Relaxed point defects in Cu2GeO3 (Cc)

Each is one defect in a periodic cell, named by the atoms that it adds and removes. Nearby atoms may have rearranged, and its site needn't be the most stable one. Unless it was free, the lattice is the bulk crystal's, which may come from another functional.

V in place of one Ge atom (Cu24Ge11O36V, charge +1), loosely relaxed in r2SCAN:
72
Lattice="-6.5816 -5.3235 -5.1159 -6.5816 5.3235 -5.1159 3.294 0 -10.2107" pbc="T T T"
V -8.021 0.924 -17.874
O -8.047 0.431 -16.108
O -5.131 -0.835 -15.884
O -5.325 2.891 -15.556
Ge -8.988 -0.941 -15.355
Cu -3.723 -4.023 -15.19
Cu -6.58 1.314 -15.236
Cu -5.785 -2.084 -14.633
Cu -3.043 3.223 -14.627
O -3.294 -0.433 -13.685
O -8.826 -0.483 -13.609
O -3.054 -4.393 -13.396
O -5.967 0.827 -13.35
O -0.709 -2.854 -13.074
O -6.005 -2.952 -12.996
O -3.354 2.363 -13.004
Ge -4.273 0.865 -12.868
Ge -9.751 0.881 -12.847
Cu -7.349 -1.346 -12.62
Cu -1.844 -1.281 -12.63
Cu -4.698 3.833 -12.631
Cu -3.887 -3.231 -12.202
Cu -6.646 2.081 -12.107
Cu -1.145 2.091 -12.077
O -9.625 0.445 -11.091
O -4.106 0.395 -11.126
O 1.404 0.402 -11.101
O -6.744 -0.88 -10.771
O -1.279 -0.841 -10.765
O -4.069 4.493 -10.812
O -4.13 -2.42 -10.505
O -6.933 2.93 -10.456
O -1.421 2.936 -10.436
Ge -10.575 -0.896 -10.32
Ge -5.046 -0.925 -10.31
Ge 0.419 -0.89 -10.294
Cu -5.387 -3.977 -10.131
Cu -8.186 1.344 -10.094
Cu -2.707 1.355 -10.1
Cu -4.745 3.23 -9.577
Cu -7.434 -2.104 -9.522
Cu -1.963 -2.079 -9.521
O -10.416 -0.387 -8.582
O -4.899 -0.433 -8.569
O 0.571 -0.428 -8.548
O -4.853 -4.488 -8.244
O -7.563 0.855 -8.227
O -2.075 0.891 -8.237
O -2.231 -2.96 -7.893
O -7.793 -2.899 -7.875
O -4.977 2.4 -7.913
Ge -5.858 0.884 -7.771
Ge -0.386 0.896 -7.75
Cu -3.5 -1.385 -7.535
Cu -9.037 -1.251 -7.53
Cu -6.275 3.944 -7.55
Cu -5.533 -3.224 -7.036
Cu -8.213 2.074 -6.961
Cu -2.756 2.104 -6.977
O -5.744 0.435 -6.015
O -0.245 0.423 -6.006
O -2.917 -0.805 -5.687
O -5.696 4.469 -5.668
O -5.822 -2.381 -5.392
O -3.066 2.939 -5.334
Ge -6.719 -0.876 -5.231
Ge -1.225 -0.869 -5.2
Cu -4.33 1.367 -4.967
Cu -3.652 -2.064 -4.499
O -1.094 -0.407 -3.449
O -3.765 0.833 -3.094
Ge -2.064 0.894 -2.635

V in place of one Ge atom (Cu24Ge11O36V, charge -1, atomic moments summing to 1.7 μB), loosely relaxed in r2SCAN:
72
Lattice="-6.5816 -5.3235 -5.1159 -6.5816 5.3235 -5.1159 3.294 0 -10.2107" pbc="T T T"
V -8.058 1.093 -17.918
O -8.03 0.441 -16.121
O -5.13 -0.831 -15.907
O -5.296 2.899 -15.551
Ge -8.929 -0.921 -15.4
Ge -3.438 -0.876 -15.42
Cu -6.555 1.331 -15.281
Cu -3.758 -4.001 -15.201
Cu -5.796 -2.104 -14.679
Cu -3.05 3.228 -14.626
O -3.296 -0.458 -13.653
O -8.819 -0.528 -13.621
O -3.149 -4.344 -13.385
O -5.962 0.803 -13.379
O -0.469 -2.782 -13.106
O -6 -2.936 -13.008
O -3.356 2.347 -13.007
Ge -4.279 0.851 -12.854
Ge -9.757 0.817 -12.848
Cu -1.786 -1.359 -12.681
Cu -7.331 -1.364 -12.624
Cu -4.687 3.844 -12.6
Cu -3.857 -3.162 -12.153
Cu -6.657 2.087 -12.169
Cu -1.162 2.057 -12.112
O -9.619 0.425 -11.083
O -4.13 0.417 -11.096
O 1.379 0.393 -11.086
O -6.766 -0.866 -10.763
O -1.289 -0.842 -10.772
O -4.037 4.473 -10.796
O -4.149 -2.394 -10.455
O -6.926 2.935 -10.507
O -1.415 2.914 -10.461
Ge -5.075 -0.901 -10.27
Ge 0.401 -0.906 -10.266
Ge -10.575 -0.869 -10.223
Cu -5.397 -3.955 -10.081
Cu -8.184 1.357 -10.116
Cu -2.714 1.358 -10.079
Cu -1.974 -2.126 -9.566
Cu -4.733 3.221 -9.566
Cu -7.463 -2.123 -9.537
O -10.414 -0.378 -8.504
O -4.918 -0.437 -8.521
O 0.555 -0.442 -8.518
O -7.548 0.896 -8.26
O -4.87 -4.548 -8.219
O -2.069 0.917 -8.226
O -7.791 -2.955 -7.886
O -2.26 -3.011 -7.931
O -4.949 2.405 -7.89
Ge -5.868 0.907 -7.736
Ge -0.381 0.913 -7.73
Cu -3.519 -1.463 -7.538
Cu -9.093 -1.403 -7.529
Cu -6.233 3.98 -7.523
Cu -5.547 -3.241 -7.039
Cu -8.242 2.135 -7.023
Cu -2.757 2.15 -6.974
O -0.234 0.447 -5.98
O -5.761 0.456 -5.978
O -2.898 -0.747 -5.754
O -5.684 4.498 -5.637
O -5.813 -2.367 -5.402
O -3.076 2.955 -5.308
Ge -1.224 -0.87 -5.209
Cu -4.331 1.401 -4.96
Cu -3.639 -2.054 -4.603
O -1.101 -0.449 -3.442
O -3.786 0.751 -3.104
Ge -2.087 0.847 -2.628

V in place of one Ge atom (Cu24Ge11O36V, atomic moments summing to 0.9 μB), loosely relaxed in r2SCAN:
72
Lattice="-6.5816 -5.3235 -5.1159 -6.5816 5.3235 -5.1159 3.294 0 -10.2107" pbc="T T T"
V -8.054 1.102 -17.922
O -8.046 0.459 -16.121
O -5.129 -0.848 -15.905
O -5.301 2.896 -15.536
Ge -8.925 -0.914 -15.404
Ge -3.434 -0.881 -15.429
Cu -6.568 1.328 -15.271
Cu -3.754 -4.019 -15.206
Cu -5.803 -2.101 -14.665
Cu -3.049 3.23 -14.621
O -3.286 -0.458 -13.665
O -8.827 -0.529 -13.62
O -3.14 -4.32 -13.392
O -5.967 0.806 -13.367
O -0.468 -2.784 -13.106
O -6 -2.933 -12.996
O -3.365 2.346 -13.007
Ge -4.276 0.845 -12.871
Ge -9.756 0.818 -12.848
Cu -1.76 -1.341 -12.679
Cu -7.339 -1.353 -12.628
Cu -4.685 3.853 -12.609
Cu -3.855 -3.152 -12.16
Cu -1.171 2.049 -12.109
Cu -6.658 2.07 -12.139
O -9.62 0.422 -11.087
O -4.131 0.403 -11.116
O 1.381 0.384 -11.096
O -6.769 -0.876 -10.759
O -1.29 -0.849 -10.756
O -4.036 4.463 -10.795
O -4.155 -2.393 -10.459
O -6.927 2.934 -10.493
O -1.422 2.912 -10.461
Ge -5.077 -0.9 -10.279
Ge 0.403 -0.907 -10.27
Ge -10.564 -0.873 -10.217
Cu -5.407 -3.947 -10.088
Cu -8.189 1.349 -10.11
Cu -2.712 1.339 -10.103
Cu -7.456 -2.12 -9.519
Cu -1.983 -2.118 -9.543
Cu -4.725 3.235 -9.549
O -10.414 -0.377 -8.503
O -4.92 -0.417 -8.539
O 0.56 -0.43 -8.529
O -7.547 0.912 -8.252
O -4.869 -4.547 -8.222
O -2.057 0.931 -8.236
O -7.799 -2.96 -7.881
O -2.27 -3.004 -7.915
O -4.944 2.409 -7.884
Ge -5.866 0.918 -7.741
Ge -0.375 0.915 -7.733
Cu -3.536 -1.447 -7.555
Cu -9.1 -1.396 -7.529
Cu -6.23 3.986 -7.52
Cu -5.538 -3.244 -7.042
Cu -8.249 2.123 -6.999
Cu -2.743 2.136 -6.964
O -5.759 0.447 -5.99
O -0.234 0.435 -5.989
O -2.895 -0.754 -5.76
O -5.672 4.491 -5.631
O -5.805 -2.367 -5.413
O -3.077 2.946 -5.31
Ge -1.225 -0.874 -5.212
Cu -4.329 1.391 -4.971
Cu -3.642 -2.05 -4.597
O -1.1 -0.447 -3.45
O -3.79 0.745 -3.102
Ge -2.089 0.841 -2.634

Sb in place of one Ge atom (Cu24Ge11O36Sb, charge +1), loosely relaxed in r2SCAN:
72
Lattice="-6.5816 -5.3235 -5.1159 -6.5816 5.3235 -5.1159 3.294 0 -10.2107" pbc="T T T"
Sb -8.35 1.25 -18.094
O -7.969 0.521 -16.225
O -5.144 -0.837 -15.861
Ge -8.876 -0.849 -15.453
O -5.274 2.936 -15.543
Ge -3.438 -0.901 -15.439
Cu -6.549 1.372 -15.151
Cu -3.533 -4.028 -14.979
Cu -3.041 3.199 -14.696
Cu -5.83 -2.089 -14.641
O -8.752 -0.456 -13.681
O -3.256 -0.468 -13.681
O -3.672 -4.973 -13.266
O -5.934 0.836 -13.317
O -3.364 2.367 -13.051
O -6.128 -2.988 -13.03
O -0.216 -2.763 -12.928
Ge -9.718 0.847 -12.876
Ge -4.227 0.848 -12.877
Cu -1.615 -1.199 -12.777
Cu -7.376 -1.358 -12.595
Cu -4.612 4.027 -12.638
Cu -4.171 -3.406 -12.226
Cu -6.593 2.112 -12.1
Cu -1.164 2.084 -12.127
O -9.563 0.423 -11.121
O -4.091 0.412 -11.123
O 1.397 0.443 -11.03
O -6.742 -0.889 -10.759
O -1.293 -0.847 -10.804
O -4.006 4.412 -10.756
O -4.147 -2.427 -10.585
O -6.907 2.95 -10.465
O -1.397 2.964 -10.491
Ge -5.031 -0.92 -10.33
Ge 0.395 -0.88 -10.292
Ge -10.54 -0.85 -10.262
Cu -8.097 1.305 -10.111
Cu -2.693 1.413 -10.109
Cu -5.466 -3.923 -10.028
Cu -1.993 -2.127 -9.61
Cu -7.433 -2.097 -9.493
Cu -4.661 3.203 -9.494
O -4.893 -0.461 -8.576
O 0.366 -0.539 -8.512
O -10.442 -0.32 -8.538
O -4.831 -4.571 -8.243
O -7.542 0.864 -8.223
O -2.186 0.893 -8.223
O -2.249 -2.968 -7.954
O -7.826 -2.892 -7.853
O -4.981 2.38 -7.856
Ge -5.845 0.85 -7.758
Ge -0.498 0.855 -7.742
Cu -3.461 -1.395 -7.559
Cu -9.098 -1.272 -7.497
Cu -6.226 3.977 -7.53
Cu -5.551 -3.257 -7.115
Cu -8.212 2.162 -7.013
Cu -2.81 2.152 -6.972
O -5.731 0.395 -6.003
O -0.279 0.457 -5.983
O -2.896 -0.805 -5.718
O -5.649 4.507 -5.661
O -5.893 -2.428 -5.483
O -3.078 2.952 -5.3
Ge -1.214 -0.861 -5.172
Cu -4.327 1.389 -4.967
Cu -3.484 -2.037 -4.429
O -1.077 -0.394 -3.416
O -3.76 0.767 -3.088
Ge -2.066 0.886 -2.574

Sb in place of one Ge atom (Cu24Ge11O36Sb, charge -1), loosely relaxed in r2SCAN:
72
Lattice="-6.5816 -5.3235 -5.1159 -6.5816 5.3235 -5.1159 3.294 0 -10.2107" pbc="T T T"
Sb -7.801 1.391 -17.915
O -7.957 0.39 -16.1
O -5.065 -0.969 -15.926
O -5.199 2.849 -15.487
Ge -8.918 -0.943 -15.39
Ge -3.394 -0.947 -15.399
Cu -6.452 1.41 -15.439
Cu -3.869 -4.253 -14.946
Cu -5.77 -2.166 -14.658
Cu -3.153 3.202 -14.705
O -8.868 -0.517 -13.606
O -3.286 -0.493 -13.639
O -5.973 0.727 -13.473
O -3.084 -4.353 -13.253
O -6.119 -2.994 -13.017
O -3.382 2.315 -13.047
Ge -4.312 0.834 -12.889
Ge -9.785 0.862 -12.856
Cu -1.576 -0.937 -12.777
Cu -4.694 3.893 -12.699
Cu -7.42 -1.464 -12.608
Cu -6.672 1.976 -12.224
Cu -1.138 2.162 -12.063
Cu -3.846 -3.231 -12.001
O -4.193 0.377 -11.129
O -9.695 0.471 -11.08
O 1.377 0.508 -11.042
O -4.001 4.335 -10.857
O -6.852 -0.904 -10.72
O -1.384 -0.742 -10.623
Ge 0.405 -0.985 -10.545
O -6.884 2.786 -10.538
O -4.254 -2.417 -10.384
O -1.424 2.875 -10.369
Ge -5.148 -0.907 -10.28
Ge -10.61 -0.86 -10.222
Cu -2.594 1.16 -10.16
Cu -5.553 -3.965 -10.112
Cu -8.319 1.293 -9.969
Cu -4.691 3.121 -9.601
Cu -7.494 -2.212 -9.498
Cu -1.998 -1.993 -9.397
O 0.558 -0.506 -8.69
O -10.402 -0.413 -8.491
O -4.981 -0.422 -8.533
O -4.889 -4.523 -8.239
O -2.122 0.816 -8.184
O -7.589 0.925 -8.155
O -7.815 -3.116 -7.901
O -2.26 -2.987 -7.857
Ge -0.384 0.78 -7.867
O -4.967 2.389 -7.894
Ge -5.898 0.911 -7.71
Cu -8.481 2.504 -7.631
Cu -5.988 4.17 -7.634
Cu -9.062 -1.519 -7.549
Cu -3.487 -1.123 -7.427
Cu -5.719 -3.273 -7.039
Cu -2.762 2.074 -6.948
O -0.201 0.292 -6.126
O -5.799 0.447 -5.965
O -5.71 4.519 -5.652
O -2.852 -0.995 -5.583
O -5.688 -2.389 -5.367
O -3.089 2.997 -5.366
Ge -1.131 -0.991 -5.259
Cu -4.44 1.507 -5.001
Cu -3.816 -2.344 -4.506
O -0.87 -0.338 -3.599
O -3.787 1.046 -3.188
Ge -2.129 0.625 -2.655
O -2.927 -1.224 -2.289

Sb in place of one Ge atom (Cu24Ge11O36Sb, charge -3), loosely relaxed in r2SCAN:
72
Lattice="-6.5816 -5.3235 -5.1159 -6.5816 5.3235 -5.1159 3.294 0 -10.2107" pbc="T T T"
Sb -7.503 1.638 -18.168
O -8.028 0.503 -16.021
O -5.207 -0.895 -15.878
Ge -8.895 -0.875 -15.385
Ge -3.516 -0.841 -15.431
Cu -6.485 1.433 -15.396
O -5.156 2.856 -15.418
Cu -3.889 -4.23 -14.901
Cu -5.865 -2.17 -14.644
Cu -3.08 3.204 -14.584
O -3.284 -0.476 -13.661
O -8.936 -0.621 -13.565
O -5.949 0.734 -13.401
O -2.894 -4.23 -13.341
O -6.222 -3.072 -13.039
O -3.33 2.298 -12.964
Cu -1.504 -0.93 -12.841
Ge -9.816 0.768 -12.82
Ge -4.283 0.841 -12.826
Cu -4.226 4.783 -12.815
Cu -7.497 -1.551 -12.575
O 0.413 -1.227 -12.391
Cu -6.633 1.914 -12.118
Cu -1.173 2.196 -12.071
Cu -3.714 -3.297 -11.963
O -4.145 0.257 -11.103
O -9.589 0.384 -11.086
O 1.365 0.518 -10.968
O -3.982 4.424 -10.863
O -6.78 -1.071 -10.733
O -1.386 -0.743 -10.626
O -6.827 2.865 -10.553
Ge 0.4 -0.993 -10.46
O -1.479 2.891 -10.37
O -4.235 -2.558 -10.339
Cu -5.555 -4.165 -10.18
Ge -5.1 -1.022 -10.235
Ge -10.515 -0.916 -10.224
Cu -2.537 1.139 -10.196
Cu -8.599 1.879 -9.718
Cu -4.84 3.146 -9.749
Cu -2.012 -2.145 -9.579
Cu -7.461 -2.31 -9.478
O 0.526 -0.554 -8.619
O -4.938 -0.521 -8.498
O -10.341 -0.387 -8.523
O -4.919 -4.602 -8.219
O -2.186 0.702 -8.225
O -7.578 0.864 -8.236
O -2.315 -3.077 -7.982
O -4.988 2.354 -8.005
O -7.845 -3.14 -7.848
Ge -0.467 0.694 -7.79
Ge -5.885 0.856 -7.796
Cu -9.065 -1.539 -7.575
Cu -6.143 4.092 -7.616
Cu -3.075 -1.384 -7.318
Cu -8.276 2.437 -7.295
Cu -5.719 -3.314 -7.085
Cu -2.834 2.023 -7.023
O -0.358 0.203 -6.069
O -5.901 0.529 -6.004
O -3.102 -0.34 -5.654
O -5.614 4.355 -5.672
O -5.855 -2.281 -5.522
O -3.041 2.912 -5.378
Ge -1.467 -1.097 -5.221
Cu -4.31 1.298 -5.042
Cu -3.954 -2.133 -4.922
O -0.927 -0.354 -3.62
O -3.787 1.015 -3.123
Ge -2.124 0.578 -2.597

Sb in place of one Ge atom (Cu24Ge11O36Sb, charge -2, atomic moments summing to 0.8 μB), loosely relaxed in r2SCAN:
72
Lattice="-6.5816 -5.3235 -5.1159 -6.5816 5.3235 -5.1159 3.294 0 -10.2107" pbc="T T T"
Sb -7.693 1.532 -18.005
O -7.974 0.393 -16.083
O -5.118 -0.9 -15.912
Cu -6.466 1.414 -15.474
Ge -8.892 -0.934 -15.395
Ge -3.437 -0.918 -15.414
O -5.204 2.855 -15.422
Cu -3.874 -4.205 -14.897
Cu -5.817 -2.127 -14.662
Cu -3.147 3.202 -14.684
O -8.906 -0.583 -13.585
O -3.28 -0.504 -13.644
O -5.979 0.71 -13.448
O -3.011 -4.292 -13.262
O -6.128 -2.983 -13.018
O -3.39 2.297 -13.032
Ge -4.316 0.815 -12.882
Cu -1.522 -0.95 -12.82
Ge -9.785 0.814 -12.846
Cu -4.679 3.915 -12.686
Cu -7.45 -1.496 -12.593
Cu -6.681 1.978 -12.227
Cu -1.149 2.172 -12.07
Cu -3.8 -3.22 -11.996
O -9.65 0.416 -11.087
O -4.19 0.357 -11.123
O 1.369 0.552 -10.981
O -3.988 4.322 -10.846
O -6.86 -0.925 -10.715
O -1.374 -0.774 -10.61
O -6.889 2.838 -10.562
Ge 0.419 -0.97 -10.498
O -4.252 -2.419 -10.379
O -1.445 2.844 -10.361
Ge -5.16 -0.917 -10.271
Ge -10.584 -0.865 -10.18
Cu -2.576 1.131 -10.168
Cu -5.507 -3.988 -10.142
Cu -8.354 1.433 -9.981
Cu -4.695 3.126 -9.597
Cu -7.492 -2.219 -9.472
Cu -1.997 -2.07 -9.427
O 0.536 -0.513 -8.642
O -10.379 -0.401 -8.469
O -4.974 -0.422 -8.534
O -4.885 -4.562 -8.258
O -2.129 0.811 -8.179
O -7.58 0.919 -8.175
O -7.823 -3.121 -7.871
O -2.276 -3.025 -7.863
O -4.973 2.399 -7.891
Ge -0.391 0.793 -7.844
Ge -5.895 0.918 -7.719
Cu -9.057 -1.523 -7.557
Cu -8.396 2.547 -7.623
Cu -6.02 4.187 -7.624
Cu -3.44 -1.135 -7.486
Cu -5.702 -3.27 -7.116
Cu -2.771 2.072 -6.938
O -0.216 0.323 -6.105
O -5.829 0.487 -5.964
O -2.882 -0.898 -5.621
O -5.673 4.484 -5.644
O -5.74 -2.333 -5.483
O -3.088 2.972 -5.337
Ge -1.172 -0.961 -5.249
Cu -4.432 1.484 -5.004
Cu -3.822 -2.391 -4.68
O -0.862 -0.309 -3.61
O -3.776 1.039 -3.174
Ge -2.123 0.605 -2.608
O -2.862 -1.181 -2.225

Sb in place of one Ge atom (Cu24Ge11O36Sb, atomic moments summing to 1 μB), loosely relaxed in r2SCAN:
72
Lattice="-6.5816 -5.3235 -5.1159 -6.5816 5.3235 -5.1159 3.294 0 -10.2107" pbc="T T T"
Sb -8.347 1.298 -18.116
O -7.98 0.526 -16.234
O -5.141 -0.837 -15.862
Ge -8.878 -0.836 -15.462
O -5.247 2.944 -15.501
Ge -3.438 -0.907 -15.434
Cu -6.55 1.368 -15.191
Cu -3.554 -4.036 -15.007
Cu -3.032 3.196 -14.702
Cu -5.846 -2.082 -14.646
O -8.765 -0.456 -13.683
O -3.253 -0.46 -13.68
O -3.69 -4.955 -13.276
O -5.933 0.847 -13.334
O -6.146 -2.988 -13.038
O -3.356 2.367 -13.049
O -0.188 -2.705 -12.912
Ge -9.72 0.852 -12.873
Ge -4.231 0.853 -12.879
Cu -1.587 -1.156 -12.783
Cu -7.395 -1.359 -12.593
Cu -4.608 4.033 -12.645
Cu -4.194 -3.434 -12.193
Cu -6.59 2.107 -12.101
Cu -1.165 2.105 -12.144
O -9.57 0.426 -11.121
O -4.098 0.409 -11.126
O 1.389 0.433 -11.035
O -6.753 -0.882 -10.758
O -1.293 -0.828 -10.799
O -4.01 4.409 -10.751
O -4.165 -2.428 -10.565
O -6.902 2.948 -10.464
O -1.404 2.974 -10.498
Ge -5.043 -0.917 -10.327
Ge 0.393 -0.892 -10.286
Ge -10.542 -0.846 -10.248
Cu -8.126 1.321 -10.094
Cu -2.699 1.423 -10.127
Cu -5.495 -3.927 -10.03
Cu -1.993 -2.122 -9.612
Cu -7.44 -2.094 -9.491
Cu -4.662 3.2 -9.49
O -4.9 -0.446 -8.578
O 0.349 -0.54 -8.507
O -10.434 -0.316 -8.535
O -4.83 -4.559 -8.25
O -7.546 0.859 -8.215
O -2.2 0.897 -8.235
O -2.243 -2.969 -7.952
O -4.979 2.379 -7.852
O -7.814 -2.896 -7.847
Ge -5.855 0.857 -7.748
Ge -0.515 0.857 -7.748
Cu -3.467 -1.399 -7.593
Cu -9.105 -1.276 -7.5
Cu -6.235 3.976 -7.525
Cu -5.544 -3.25 -7.114
Cu -2.817 2.148 -6.972
Cu -8.206 2.157 -6.984
O -5.723 0.381 -6.002
O -0.296 0.453 -5.99
O -2.896 -0.807 -5.745
O -5.647 4.517 -5.664
O -5.893 -2.428 -5.483
O -3.074 2.959 -5.304
Ge -1.223 -0.871 -5.174
Cu -4.335 1.399 -4.978
Cu -3.457 -2.022 -4.428
O -1.07 -0.385 -3.424
O -3.753 0.783 -3.098
Ge -2.064 0.887 -2.575
